Relaxed structures from a DFT study of N on O's site in amorphous In2O3

They can include metastable forms and reference structures, such as a clean host or a free molecule. Learned potentials proposed many of the starting structures, and made any amorphous part.

A periodic cell (In72NO107, charge +1), relaxed in r2SCAN:
180
Lattice="13.5936 0 0 0 13.5936 0 0 0 13.5936" pbc="T T T"
O 3.595 2.901 0.167
In 10.83 8.903 0.238
O 3.415 11.507 0.22
In 11.935 12.862 0.296
In 7.308 10.193 0.541
O 12.725 4.701 0.744
O 1.171 6.696 0.69
O 4.009 8.564 0.738
O 8.491 11.86 0.662
O 5.999 0.358 0.784
In 5.699 7.27 0.768
O 0.311 12.547 0.761
In 7.974 4.746 0.904
O 11.996 1.473 1.052
In 4.72 4.368 1.196
O 11.864 7.256 1.16
O 0.029 9.663 1.408
In 2.314 9.91 1.523
O 2.718 0.299 1.589
In 1.124 4.747 1.623
In 10.92 5.425 1.608
In 0.469 0.904 1.706
O 7.056 8.534 1.79
In 4.377 12.476 1.806
In 10.204 2.113 1.886
O 8.252 2.726 1.876
O 1.267 2.789 1.933
O 6.289 5.564 2.022
O 9.128 6.327 2.11
O 5.932 10.979 2.105
O 10.307 9.671 2.171
O 3.104 5.098 2.283
In 0.043 7.666 2.27
O 11.374 12.291 2.263
In 6.696 1.461 2.513
In 3.161 2.112 2.502
In 9.347 11.802 2.55
O 5.11 2.764 2.667
In 12.274 10.349 2.841
O 10.95 3.824 2.911
In 8.888 8.196 2.988
O 3.082 11.147 2.991
O 1.913 8.438 3.151
O 8.011 13.519 3.215
O 0.605 5.895 3.364
In 5.801 9.164 3.475
O 13.503 0.823 3.638
In 2.862 6.601 3.722
O 4.766 7.352 3.7
O 4.939 13.298 3.7
O 8.152 10.529 3.755
In 6.599 12.039 3.93
O 10.504 1.309 4.014
O 12.761 8.528 4.013
In 6.403 5.973 4.062
In 11.952 13.202 4.167
O 7.3 7.881 4.407
O 13.166 11.344 4.412
O 2.563 2.371 4.462
O 10.111 12.215 4.712
In 11.298 3.11 4.781
O 9.924 8.524 4.875
In 3.552 11.903 4.873
In 1.039 9.139 4.979
O 5.372 10.544 4.972
O 8.214 5.454 5.108
In 8.926 0.39 5.184
In 0.863 1.522 5.347
O 5.646 4.488 5.316
In 0.576 5.126 5.287
O 2.687 5.112 5.313
O 13.25 3.311 5.398
O 7.456 1.877 5.484
In 3.982 3.314 5.596
In 9.338 10.466 5.561
O 2.003 13.223 5.623
In 11.675 7.97 5.834
O 7.262 12.569 5.936
O 1.834 7.446 6.013
O 2.141 10.569 6.024
O 12.671 0.07 6.106
In 7.485 3.865 6.143
In 8.48 7.3 6.155
In 0.438 11.93 6.234
O 4.498 1.489 6.436
O 12.86 6.252 6.437
O 10.378 3.721 6.509
O 13.12 9.288 6.658
In 6.274 0.663 6.818
O 7.913 9.456 6.796
O 4.423 12.162 6.927
In 6.233 10.896 6.96
O 9.499 0.482 7.245
In 3.093 5.983 7.214
O 10.339 6.981 7.173
In 3.041 0.294 7.388
O 1.421 1.701 7.388
O 10.462 10.566 7.385
O 3.802 4.077 7.591
In 11.461 5.197 7.709
In 0.527 7.746 7.745
In 11.413 13.275 7.734
O 7.373 6.704 7.815
In 3.183 10.503 7.953
O 13.046 11.874 8.091
In 9.755 2.571 8.196
O 7.736 3.542 8.182
O 5.101 9.682 8.233
O 11.641 1.636 8.576
O 4.133 7.002 8.609
In 8.907 9.832 8.639
O 13.084 4.227 8.722
O 1.549 6.187 8.722
In 12.114 10.086 8.722
O 7.499 11.467 8.712
O 2.3 12.291 8.73
O 6.811 0.771 8.777
O 1.807 9.174 8.786
In 0.103 2.234 8.863
In 5.961 7.833 8.888
O 12.476 8.041 9.016
O 3.902 0.973 9.169
O 10.134 4.525 9.21
In 8.514 13.252 9.248
In 3.765 3.004 9.282
In 8.177 5.448 9.286
O 10.556 12.627 9.62
In 2.633 7.664 9.945
In 0.507 12.362 9.934
O 9.186 1.562 10.002
O 7.461 9.011 9.974
O 10.383 9.657 10.146
In 7.153 2.368 10.17
O 1.86 3.178 10.161
O 13.392 0.677 10.28
In 0.565 5.018 10.334
O 6.571 6.496 10.439
In 3.551 13.046 10.474
In 11.265 7.618 10.597
In 6.621 10.856 10.629
In 11.232 1.03 10.689
O 12.899 10.824 10.665
O 5.217 3.334 10.76
O 9.453 6.648 10.849
O 4.658 11.372 10.819
O 7.998 4.15 11.022
O 12.13 5.721 11.217
O 8.215 12.082 11.311
In 10.18 4.521 11.449
O 1.389 6.72 11.445
O 3.915 8.243 11.412
In 10.316 11.419 11.458
O 1.883 12.094 11.469
O 11.508 2.9 11.574
O 6.683 0.991 11.717
In 7.888 7.801 11.713
In 6.056 5.027 11.84
O 3.44 0.819 12.096
In 2.155 2.625 12.235
O 12.297 8.279 12.335
O 0.75 4.2 12.397
In 4.006 10.065 12.412
N 10.611 13.496 12.431
O 6.198 9.739 12.467
In 13.546 10.034 12.518
In 5.216 1.816 12.9
In 13.2 6.349 12.902
In 2.797 7.274 13.013
O 8.955 9.116 12.986
O 1.85 9.393 13.014
In 7.792 13.425 13.013
O 0.718 1.379 13.108
O 7.213 6.416 13.145
O 11.585 10.811 13.127
In 12.765 2.901 13.178
O 4.443 5.891 13.208
In 2.043 13.125 13.245
O 9.667 0.72 13.257
O 6.314 3.665 13.489
O 9.863 4.486 13.588

A periodic cell (In72NO107, charge +1), relaxed in HSE06:
180
Lattice="13.5936 0 0 0 13.5936 0 0 0 13.5936" pbc="T T T"
O 3.634 2.929 0.066
In 10.846 8.918 0.242
O 3.382 11.49 0.223
In 11.929 12.846 0.306
In 7.311 10.189 0.565
O 6.06 0.369 0.725
O 12.744 4.683 0.749
O 1.169 6.674 0.697
O 3.993 8.549 0.738
O 8.464 11.863 0.684
In 5.694 7.266 0.776
O 0.3 12.609 0.783
In 7.984 4.785 0.876
O 11.978 1.496 1.044
In 4.723 4.352 1.161
O 11.876 7.256 1.163
O 0.034 9.651 1.485
In 2.273 9.874 1.528
O 2.74 0.291 1.577
In 1.129 4.73 1.648
In 10.934 5.433 1.599
In 0.459 0.948 1.7
O 8.324 2.76 1.843
O 7.048 8.531 1.801
In 4.317 12.406 1.839
O 1.356 2.778 1.93
In 10.264 2.166 1.964
O 6.284 5.557 2.018
O 9.142 6.313 2.124
O 5.916 10.976 2.124
O 10.31 9.656 2.178
O 3.122 5.098 2.254
In 0.047 7.648 2.287
O 11.339 12.288 2.261
In 6.768 1.491 2.374
In 3.204 2.045 2.554
O 5.136 2.714 2.579
In 9.32 11.822 2.562
In 12.255 10.33 2.872
O 10.997 3.872 2.953
In 8.904 8.174 2.981
O 3.016 11.102 2.997
O 1.925 8.38 3.181
O 7.97 13.551 3.229
O 0.612 5.875 3.368
In 5.84 9.161 3.505
O 13.481 0.844 3.628
In 2.907 6.567 3.696
O 4.79 7.352 3.731
O 4.841 13.226 3.718
O 8.13 10.566 3.763
In 6.562 12.067 3.939
O 10.501 1.342 4.035
O 12.78 8.51 4.039
In 6.406 5.963 4.056
In 11.929 13.216 4.158
O 7.328 7.866 4.397
O 13.058 11.374 4.43
O 2.591 2.344 4.488
O 10.073 12.239 4.716
In 11.343 3.121 4.808
O 9.928 8.534 4.87
In 3.516 11.857 4.876
In 1.057 9.058 5.01
O 5.37 10.536 4.972
O 8.176 5.457 5.138
In 8.908 0.404 5.191
In 0.866 1.505 5.341
O 5.627 4.46 5.288
O 2.692 5.131 5.324
In 0.586 5.152 5.299
O 13.296 3.322 5.381
O 7.482 1.899 5.544
In 3.96 3.315 5.647
In 9.323 10.463 5.551
O 1.978 13.194 5.632
In 11.671 7.972 5.847
O 7.206 12.602 5.943
O 2.096 10.543 6.014
O 12.665 0.088 6.087
O 1.827 7.425 6.093
In 7.444 3.878 6.159
In 8.484 7.306 6.155
In 0.403 11.913 6.207
O 4.49 1.488 6.479
O 10.434 3.721 6.524
O 12.866 6.25 6.45
O 13.122 9.266 6.665
In 6.28 0.702 6.831
O 7.893 9.48 6.789
O 4.363 12.109 6.922
In 6.208 10.901 6.96
O 10.343 6.953 7.133
O 9.516 0.499 7.233
In 3.079 5.983 7.247
In 3.028 0.263 7.389
O 1.411 1.671 7.381
O 10.436 10.47 7.367
O 3.773 4.076 7.615
In 11.475 5.197 7.713
In 11.438 13.343 7.728
O 7.401 6.746 7.837
In 0.513 7.75 7.789
In 3.163 10.485 7.941
O 13.022 11.878 8.061
In 9.755 2.595 8.191
O 7.755 3.577 8.178
O 5.084 9.663 8.209
O 11.645 1.677 8.575
O 4.144 6.982 8.634
In 8.873 9.844 8.641
O 13.096 4.229 8.742
In 12.078 10.097 8.692
O 7.48 11.48 8.716
O 2.29 12.265 8.743
O 6.835 0.803 8.773
O 1.547 6.195 8.752
O 1.825 9.153 8.802
In 0.118 2.245 8.852
In 5.962 7.838 8.894
O 12.451 8.065 9.021
O 3.867 0.943 9.176
O 10.142 4.548 9.207
In 8.521 13.262 9.214
In 3.781 2.971 9.288
In 8.19 5.466 9.288
O 10.549 12.636 9.561
In 0.492 12.365 9.907
O 9.2 1.563 9.976
In 2.65 7.656 9.96
O 7.443 9.03 9.993
O 10.363 9.679 10.142
O 13.377 0.674 10.233
In 7.184 2.383 10.177
O 1.884 3.172 10.16
In 0.58 5.014 10.34
O 6.587 6.506 10.444
In 3.521 13.022 10.486
In 11.272 7.632 10.607
O 12.888 10.826 10.623
In 11.235 1.045 10.674
O 5.254 3.353 10.715
In 6.625 10.876 10.65
O 9.463 6.674 10.835
O 4.663 11.381 10.851
O 8.02 4.168 11.011
O 12.135 5.739 11.227
O 8.237 12.078 11.294
In 10.192 4.543 11.438
O 3.89 8.261 11.438
In 10.363 11.446 11.409
O 1.405 6.712 11.457
O 1.83 12.12 11.475
O 11.478 2.899 11.583
O 6.702 1.01 11.7
In 7.907 7.804 11.714
In 6.067 5.032 11.832
O 3.431 0.798 12.095
In 2.153 2.622 12.225
O 12.301 8.272 12.339
O 0.729 4.188 12.361
In 13.547 10.015 12.443
In 4.024 10.061 12.441
N 10.667 13.46 12.387
O 6.2 9.785 12.493
In 5.222 1.801 12.869
In 13.214 6.337 12.905
In 2.796 7.267 13.023
O 8.955 9.075 13.031
O 1.81 9.388 13.031
In 7.808 13.41 12.97
O 0.713 1.408 13.11
O 7.203 6.437 13.141
O 11.623 10.799 13.106
O 9.696 0.644 13.157
In 12.756 2.908 13.153
O 4.456 5.901 13.204
In 2.031 13.129 13.253
O 6.34 3.68 13.475
O 9.871 4.566 13.565

A periodic cell (In72NO107, net moment 1 μB), relaxed in r2SCAN:
180
Lattice="13.5936 0 0 0 13.5936 0 0 0 13.5936" pbc="T T T"
O 3.633 2.832 0.221
In 10.782 8.894 0.188
O 3.452 11.529 0.19
O 0.114 12.363 0.307
O 8.306 11.852 0.446
In 11.66 12.976 0.365
In 7.271 10.145 0.509
O 12.754 4.698 0.679
O 1.153 6.73 0.684
In 5.682 7.259 0.714
O 4.011 8.553 0.724
O 9.593 0.408 1.006
O 12.05 1.496 0.965
In 7.959 4.766 0.964
O 5.629 0.53 1.112
O 11.857 7.205 1.087
In 4.677 4.381 1.231
O 13.486 9.675 1.45
In 2.324 9.854 1.513
O 2.533 0.182 1.592
In 0.442 0.905 1.611
In 1.12 4.755 1.614
In 10.943 5.369 1.569
O 7.013 8.517 1.777
In 4.374 12.469 1.826
O 1.283 2.784 1.87
In 10.167 2.13 2.002
O 6.226 5.623 2.034
O 8.22 2.95 2.113
O 9.143 6.254 2.11
O 10.258 9.519 2.109
O 3.075 5.223 2.244
O 5.985 10.992 2.152
In 13.569 7.661 2.277
In 9.138 12.288 2.262
In 3.178 2.004 2.395
O 11.265 12.216 2.403
In 6.656 1.661 2.574
O 5.006 2.898 2.865
O 11.051 3.802 2.924
In 8.885 8.133 2.931
In 12.091 10.269 2.909
O 3.153 11.02 2.975
O 1.847 8.426 3.119
O 7.885 0.107 3.364
O 0.552 5.878 3.354
In 5.705 9.194 3.426
O 13.492 0.732 3.541
O 8.397 10.965 3.731
In 2.809 6.613 3.786
O 4.699 7.406 3.82
O 4.815 13.215 3.779
In 6.579 12.105 4.004
O 10.5 1.301 4.098
In 6.349 6.044 4.068
O 12.695 8.487 4.052
In 11.944 13.172 4.219
O 7.285 7.969 4.344
O 2.579 2.294 4.361
O 13.099 11.276 4.455
In 11.307 3.118 4.825
O 9.895 8.547 4.825
In 0.992 9.123 4.948
In 3.555 11.838 4.871
O 5.432 10.543 4.989
O 8.166 5.531 5.099
In 0.886 1.489 5.247
In 8.882 0.453 5.28
O 2.657 5.015 5.317
In 0.545 5.135 5.287
O 13.272 3.287 5.39
O 5.596 4.592 5.361
In 4.022 3.252 5.457
In 9.404 10.532 5.515
O 10.349 12.423 5.508
O 7.444 1.989 5.587
O 2.017 13.184 5.575
O 1.847 7.376 5.903
In 11.592 8.091 5.96
O 2.148 10.521 5.984
O 7.212 12.67 6.021
O 12.834 0.148 6.083
In 8.456 7.372 6.118
In 7.436 3.981 6.195
In 0.472 11.91 6.225
O 4.529 1.439 6.349
O 12.84 6.274 6.447
O 10.383 3.778 6.521
O 13.218 9.251 6.677
O 7.915 9.518 6.705
In 6.311 0.784 6.952
In 6.241 10.92 6.986
O 4.386 12.089 6.955
In 3.168 5.862 7.197
O 10.288 6.958 7.186
In 3.059 0.276 7.317
O 9.395 0.643 7.337
O 1.524 1.764 7.282
O 10.581 10.002 7.255
O 3.948 3.99 7.545
In 11.355 13.291 7.494
In 11.467 5.23 7.727
In 0.58 7.646 7.687
O 7.399 6.735 7.815
In 3.185 10.475 7.925
O 13.008 11.849 8.037
In 9.751 2.618 8.202
O 7.725 3.576 8.219
O 5.106 9.645 8.216
O 11.683 1.643 8.437
O 4.144 6.952 8.594
In 8.931 9.71 8.566
In 0.163 2.25 8.71
O 13.09 4.227 8.75
O 1.604 6.109 8.686
O 1.818 9.125 8.735
In 12.216 10.005 8.654
O 7.573 11.416 8.679
O 2.263 12.281 8.663
O 6.801 0.736 8.933
In 5.955 7.82 8.889
O 12.565 7.965 9.018
O 3.953 0.937 9.091
O 10.157 4.526 9.234
In 8.572 13.229 9.206
In 3.847 2.968 9.263
In 8.195 5.459 9.298
O 10.613 12.57 9.382
In 2.631 7.627 9.915
O 7.494 8.974 9.949
In 0.5 12.369 9.886
O 9.253 1.553 10.017
O 10.448 9.57 10.037
O 1.954 3.17 10.132
O 13.489 0.73 10.169
In 7.237 2.338 10.276
In 0.613 4.976 10.355
O 6.557 6.457 10.44
In 3.596 13.031 10.409
In 11.365 1.065 10.511
In 11.316 7.612 10.598
In 6.741 10.853 10.65
O 12.814 10.929 10.735
O 5.272 3.237 10.805
O 9.482 6.64 10.839
O 4.765 11.404 10.79
O 8.028 4.154 11.054
O 8.467 12.009 11.146
In 10.624 11.34 11.193
O 12.15 5.721 11.256
O 1.392 6.706 11.426
O 3.858 8.274 11.4
O 1.947 12.078 11.373
In 10.206 4.52 11.473
O 11.512 2.863 11.574
In 7.88 7.748 11.693
In 6.063 4.971 11.868
O 7.016 1.045 11.98
O 3.547 0.789 12.07
N 10.671 13.478 12.137
In 2.258 2.592 12.211
O 12.301 8.403 12.323
O 0.839 4.147 12.372
O 6.179 9.694 12.415
In 3.999 10.107 12.356
In 13.484 10.33 12.805
In 8.54 13.502 12.757
In 13.183 6.46 12.908
O 0.799 1.337 13.05
In 5.314 1.72 12.988
In 2.775 7.291 13.006
O 8.881 9.006 13.006
In 12.843 2.904 13.125
O 7.206 6.367 13.141
O 1.798 9.451 13.063
O 11.357 10.896 13.148
O 4.419 5.868 13.17
In 2.036 13.083 13.174
O 6.3 3.646 13.562
O 9.845 4.427 13.592

A periodic cell (In72NO107, net moment 1 μB), relaxed in HSE06:
180
Lattice="13.5936 0 0 0 13.5936 0 0 0 13.5936" pbc="T T T"
O 3.642 2.849 0.185
In 10.787 8.899 0.19
O 3.449 11.542 0.185
O 0.101 12.34 0.262
In 11.67 12.972 0.37
In 7.278 10.143 0.532
O 8.292 11.856 0.473
O 12.77 4.681 0.683
O 1.151 6.725 0.673
In 5.687 7.257 0.717
O 4.012 8.543 0.723
In 7.963 4.777 0.942
O 9.587 0.41 1.021
O 12.056 1.494 0.966
O 5.627 0.505 1.089
O 11.866 7.185 1.081
In 4.678 4.384 1.201
O 13.462 9.666 1.464
In 2.328 9.84 1.519
O 2.524 0.207 1.59
In 0.45 0.967 1.629
In 1.129 4.766 1.619
In 10.948 5.355 1.55
O 7.02 8.511 1.784
In 4.362 12.455 1.827
O 1.327 2.809 1.908
In 10.172 2.116 2.013
O 6.226 5.622 2.029
O 8.234 2.946 2.058
O 9.156 6.228 2.122
O 10.276 9.474 2.118
O 3.088 5.239 2.224
O 5.972 10.975 2.172
In 13.573 7.661 2.267
In 9.127 12.316 2.277
In 3.2 1.999 2.42
O 11.249 12.209 2.396
In 6.68 1.659 2.49
O 5.032 2.876 2.777
O 11.04 3.793 2.915
In 8.901 8.099 2.929
In 12.084 10.263 2.913
O 3.099 11.045 2.959
O 1.853 8.409 3.127
O 7.857 0.125 3.374
O 0.571 5.885 3.353
O 13.492 0.717 3.542
In 5.751 9.179 3.453
O 8.395 11.004 3.745
In 2.833 6.606 3.772
O 4.716 7.403 3.842
O 4.786 13.183 3.774
O 12.714 8.474 4.047
In 6.561 12.113 4.009
O 10.493 1.301 4.099
In 6.344 6.024 4.065
In 11.927 13.17 4.213
O 7.309 7.944 4.338
O 2.608 2.275 4.388
O 13.03 11.285 4.463
In 11.33 3.104 4.806
O 9.899 8.556 4.828
In 3.532 11.82 4.86
In 0.999 9.074 4.964
O 5.431 10.538 4.983
O 8.127 5.531 5.131
In 0.895 1.469 5.243
In 8.873 0.444 5.288
O 13.296 3.278 5.334
O 5.587 4.543 5.33
O 2.657 5.038 5.328
In 0.557 5.124 5.271
In 3.986 3.254 5.534
In 9.402 10.531 5.516
O 10.326 12.428 5.499
O 7.468 1.982 5.637
O 2.004 13.167 5.588
O 1.862 7.381 5.945
In 11.606 8.045 5.918
O 2.109 10.513 5.967
O 7.176 12.681 6.028
O 12.815 0.139 6.074
In 8.467 7.374 6.12
In 7.408 3.968 6.191
In 0.445 11.903 6.2
O 4.527 1.45 6.415
O 12.871 6.245 6.45
O 10.446 3.745 6.517
O 13.19 9.215 6.663
O 7.908 9.538 6.705
O 4.351 12.059 6.934
In 6.318 0.792 6.967
In 6.224 10.919 6.984
O 10.318 6.915 7.116
In 3.144 5.886 7.219
In 3.05 0.251 7.327
O 9.403 0.636 7.339
O 1.502 1.731 7.283
O 10.538 10.028 7.275
In 11.355 13.3 7.498
O 3.904 4.01 7.573
In 11.488 5.203 7.712
In 0.566 7.649 7.705
O 7.442 6.794 7.846
In 3.168 10.464 7.903
O 13.003 11.834 8.021
In 9.748 2.62 8.188
O 7.752 3.611 8.198
O 5.091 9.632 8.187
O 11.676 1.644 8.44
O 4.154 6.944 8.616
In 8.899 9.738 8.575
In 12.18 10.007 8.625
In 0.155 2.237 8.707
O 1.597 6.125 8.701
O 1.835 9.105 8.723
O 7.551 11.434 8.694
O 2.262 12.259 8.675
O 13.108 4.211 8.767
O 6.821 0.768 8.938
In 5.957 7.83 8.895
O 12.554 7.991 9.021
O 3.923 0.921 9.104
O 10.169 4.534 9.216
In 8.574 13.239 9.205
In 3.862 2.949 9.27
In 8.21 5.466 9.289
O 10.611 12.588 9.389
In 2.638 7.631 9.922
In 0.493 12.361 9.877
O 9.258 1.56 10.002
O 7.476 8.999 9.973
O 10.432 9.576 10.03
O 13.469 0.718 10.15
O 1.988 3.172 10.148
In 7.261 2.342 10.304
In 0.637 4.967 10.358
O 6.578 6.465 10.438
In 3.583 13.024 10.426
In 11.355 1.072 10.506
In 11.33 7.63 10.605
In 6.747 10.876 10.679
O 12.811 10.931 10.727
O 5.307 3.255 10.769
O 9.502 6.655 10.819
O 4.776 11.423 10.811
O 8.048 4.168 11.036
In 10.638 11.338 11.173
O 8.48 12.021 11.151
O 12.158 5.74 11.26
O 1.415 6.694 11.429
O 3.827 8.312 11.413
O 1.927 12.12 11.375
In 10.221 4.536 11.452
O 11.492 2.859 11.583
In 7.909 7.741 11.686
In 6.074 4.982 11.854
O 7.036 1.064 12.011
O 3.545 0.791 12.073
In 2.255 2.589 12.214
N 10.672 13.507 12.158
O 0.819 4.125 12.347
O 12.296 8.406 12.334
O 6.18 9.747 12.444
In 4.022 10.122 12.376
In 13.478 10.342 12.809
In 8.544 13.49 12.773
In 13.184 6.458 12.909
In 5.306 1.712 12.986
In 2.779 7.302 13.006
O 8.881 8.981 13.027
O 0.799 1.354 13.078
In 12.832 2.904 13.111
O 7.201 6.382 13.133
O 1.781 9.462 13.096
O 11.341 10.901 13.127
O 4.431 5.886 13.161
In 2.021 13.088 13.187
O 6.303 3.661 13.537
O 9.842 4.488 13.558

A periodic cell (In72NO107, charge -1), relaxed in r2SCAN:
180
Lattice="13.5936 0 0 0 13.5936 0 0 0 13.5936" pbc="T T T"
O 9.85 4.45 0.008
O 3.648 2.842 0.234
In 10.789 8.886 0.187
O 3.44 11.533 0.202
In 11.633 13.005 0.288
O 8.341 11.857 0.411
O 0.115 12.451 0.418
In 7.285 10.168 0.491
O 12.756 4.718 0.7
O 1.162 6.729 0.701
In 5.699 7.285 0.689
O 4.003 8.553 0.738
O 9.588 0.425 0.989
O 12.045 1.516 0.969
In 7.963 4.787 0.964
O 5.606 0.561 1.146
O 11.869 7.216 1.107
In 4.689 4.397 1.239
O 13.562 9.682 1.476
In 2.308 9.856 1.526
O 2.539 0.189 1.613
In 0.417 0.851 1.622
In 1.119 4.751 1.638
In 10.944 5.386 1.586
O 1.251 2.767 1.84
O 7.019 8.538 1.77
In 4.364 12.48 1.835
In 10.161 2.138 1.985
O 6.231 5.651 2.032
O 8.214 2.973 2.12
O 9.14 6.27 2.112
O 10.281 9.512 2.116
O 5.984 11.009 2.135
In 9.141 12.316 2.236
O 3.076 5.207 2.262
In 13.576 7.661 2.301
In 3.159 2.026 2.383
O 11.264 12.238 2.388
In 6.652 1.687 2.599
O 4.991 2.917 2.894
O 11.043 3.807 2.928
In 8.888 8.15 2.933
In 12.114 10.3 2.878
O 3.152 11.017 2.983
O 1.866 8.409 3.137
O 7.876 0.118 3.354
O 0.552 5.873 3.374
In 5.702 9.204 3.407
O 13.457 0.77 3.56
O 8.401 10.974 3.707
In 2.826 6.606 3.803
O 4.708 7.414 3.823
O 4.807 13.213 3.791
In 6.58 12.111 3.99
O 10.477 1.305 4.09
In 6.366 6.066 4.071
O 12.709 8.512 4.064
In 11.917 13.181 4.218
O 2.558 2.304 4.354
O 7.287 7.999 4.355
O 13.068 11.306 4.456
In 11.316 3.101 4.817
O 9.901 8.522 4.816
In 3.543 11.845 4.876
In 1.014 9.105 4.964
O 5.429 10.547 4.971
O 8.172 5.546 5.098
In 8.853 0.474 5.269
In 0.875 1.483 5.258
O 2.668 5.007 5.322
In 0.56 5.125 5.306
In 4.035 3.245 5.428
O 13.273 3.286 5.405
O 5.587 4.623 5.369
O 7.4 2.023 5.543
In 9.42 10.51 5.482
O 10.311 12.421 5.508
O 1.99 13.184 5.583
O 1.899 7.375 5.923
In 11.6 8.111 5.994
O 2.138 10.533 5.988
O 7.189 12.695 6.001
O 12.781 0.147 6.103
In 8.478 7.396 6.137
In 7.428 4.008 6.205
In 0.439 11.908 6.23
O 4.503 1.431 6.341
O 10.425 3.733 6.539
O 12.879 6.276 6.469
O 13.271 9.253 6.686
O 7.96 9.57 6.742
In 6.303 0.805 6.932
In 6.221 10.91 6.958
O 4.361 12.083 6.952
O 10.307 6.889 7.147
In 3.205 5.853 7.2
O 10.642 9.872 7.184
In 3.046 0.267 7.327
O 9.345 0.688 7.316
O 1.5 1.746 7.295
O 3.957 3.965 7.535
In 11.268 13.225 7.483
In 11.489 5.207 7.72
In 0.608 7.641 7.703
O 7.389 6.688 7.779
In 3.176 10.472 7.931
O 12.994 11.859 8.055
In 9.76 2.598 8.224
O 7.747 3.586 8.218
O 5.082 9.6 8.153
O 11.644 1.529 8.525
O 4.2 6.896 8.624
In 9 9.993 8.593
In 0.126 2.2 8.715
O 1.629 6.087 8.688
In 12.209 10.004 8.659
O 7.397 11.472 8.663
O 2.253 12.275 8.681
O 13.095 4.184 8.755
O 1.854 9.096 8.757
O 6.77 0.803 8.92
In 6.003 7.834 8.857
O 12.571 7.956 9.002
O 10.292 12.092 9.008
O 3.923 0.933 9.107
O 10.178 4.507 9.241
In 8.496 13.227 9.204
In 3.86 2.968 9.268
In 8.224 5.463 9.288
In 2.679 7.591 9.92
O 7.531 9.018 9.908
In 0.49 12.373 9.896
O 9.253 1.506 10.034
O 10.462 9.547 10.075
O 13.514 0.74 10.221
O 1.98 3.183 10.157
In 7.247 2.351 10.294
In 0.625 4.958 10.355
O 6.593 6.478 10.427
In 3.57 13.029 10.428
In 11.381 1.113 10.638
In 11.334 7.613 10.592
In 6.673 10.844 10.638
O 12.835 10.899 10.709
O 5.282 3.26 10.807
O 9.502 6.631 10.841
O 4.683 11.352 10.763
O 8.045 4.164 11.054
O 8.349 12.017 11.102
O 12.174 5.721 11.243
In 10.647 11.361 11.189
O 1.413 6.693 11.425
O 3.873 8.252 11.424
O 1.916 12.092 11.402
In 10.221 4.55 11.485
O 11.547 2.92 11.612
In 7.902 7.781 11.656
In 6.082 4.993 11.861
O 7.046 1.075 12.003
N 10.704 13.308 12.011
O 3.569 0.787 12.088
In 2.275 2.602 12.222
O 12.327 8.366 12.328
O 0.854 4.166 12.395
O 6.158 9.687 12.425
In 3.973 10.095 12.374
In 8.627 13.503 12.678
In 13.489 10.293 12.792
In 13.204 6.442 12.91
O 0.817 1.35 13.042
In 5.339 1.724 13.004
In 2.779 7.278 13.017
O 8.887 9.005 13.007
O 7.221 6.392 13.123
O 1.807 9.452 13.053
In 12.877 2.915 13.171
O 4.432 5.872 13.176
O 11.447 10.833 13.198
In 2.03 13.099 13.195
O 6.308 3.668 13.564
